Relaxed structures: Fm-3m TaC(100) on R-3m CaCN2(01-12)

6 cells of TaC(100) on 3 of CaCN2(01-12), with [011] along [20-2-1]; the film is strained by +3.7% and −4.2% in the plane and +0.2% along its normal. The learned potential PET-MAD placed the film on the substrate, for up to three pairs of terminations. DFT then relaxed up to 6 Å on each side of the interface, with the rest of the substrate held and the rest of the film rigid, and the same atoms of each slab alone.

The strained slab of Fm-3m TaC(100) alone (36 C and 36 Ta atoms), relaxed in r2SCAN+rVV10:
72
Lattice="3.6669 5.3789 0 -7.3338 5.3789 0 0 0 25.6" pbc="T T F"
C 0.905 2.397 7.159
C -1.54 4.19 7.159
C 2.738 5.086 7.159
C -3.984 5.983 7.159
C 0.294 6.879 7.159
C -2.151 8.672 7.159
Ta -1.234 1.948 7.363
Ta -3.679 3.742 7.363
Ta 0.599 4.638 7.363
Ta -6.123 5.534 7.363
Ta -1.845 6.431 7.363
Ta -4.29 8.224 7.363
C -1.234 1.949 9.431
C -3.679 3.742 9.431
C 0.599 4.638 9.431
C -6.123 5.534 9.431
C -1.845 6.431 9.431
C -4.29 8.224 9.431
Ta 0.905 2.397 9.494
Ta -1.54 4.19 9.494
Ta 2.738 5.086 9.494
Ta -3.984 5.983 9.494
Ta 0.294 6.879 9.494
Ta -2.151 8.672 9.494
Ta -1.234 1.949 11.64
Ta -3.679 3.742 11.64
Ta 0.599 4.638 11.64
Ta -6.123 5.535 11.64
Ta -1.845 6.431 11.64
Ta -4.29 8.224 11.64
C 0.905 2.397 11.707
C -1.54 4.19 11.707
C 2.738 5.087 11.707
C -3.984 5.983 11.707
C 0.294 6.88 11.707
C -2.151 8.672 11.707
C -1.234 1.948 13.909
Ta 0.905 2.397 13.909
C -3.679 3.741 13.909
Ta -1.54 4.19 13.909
C 0.599 4.638 13.909
Ta 2.738 5.086 13.909
C -6.123 5.534 13.909
Ta -3.984 5.983 13.909
C -1.845 6.431 13.909
Ta 0.294 6.879 13.909
C -4.29 8.224 13.909
Ta -2.151 8.672 13.909
Ta -1.235 1.949 16.083
Ta -3.679 3.742 16.083
Ta 0.599 4.639 16.083
Ta -6.124 5.535 16.083
Ta -1.846 6.432 16.083
Ta -4.29 8.225 16.083
C 0.904 2.396 16.158
C -1.541 4.189 16.158
C 2.737 5.086 16.158
C -3.985 5.982 16.158
C 0.293 6.879 16.158
C -2.152 8.671 16.158
Ta 0.905 2.399 18.218
Ta -1.539 4.191 18.218
Ta 2.739 5.088 18.218
Ta -3.984 5.985 18.218
Ta 0.294 6.881 18.218
Ta -2.15 8.674 18.218
C -1.234 1.949 18.44
C -3.678 3.742 18.44
C 0.6 4.638 18.44
C -6.123 5.535 18.44
C -1.845 6.431 18.44
C -4.289 8.224 18.44
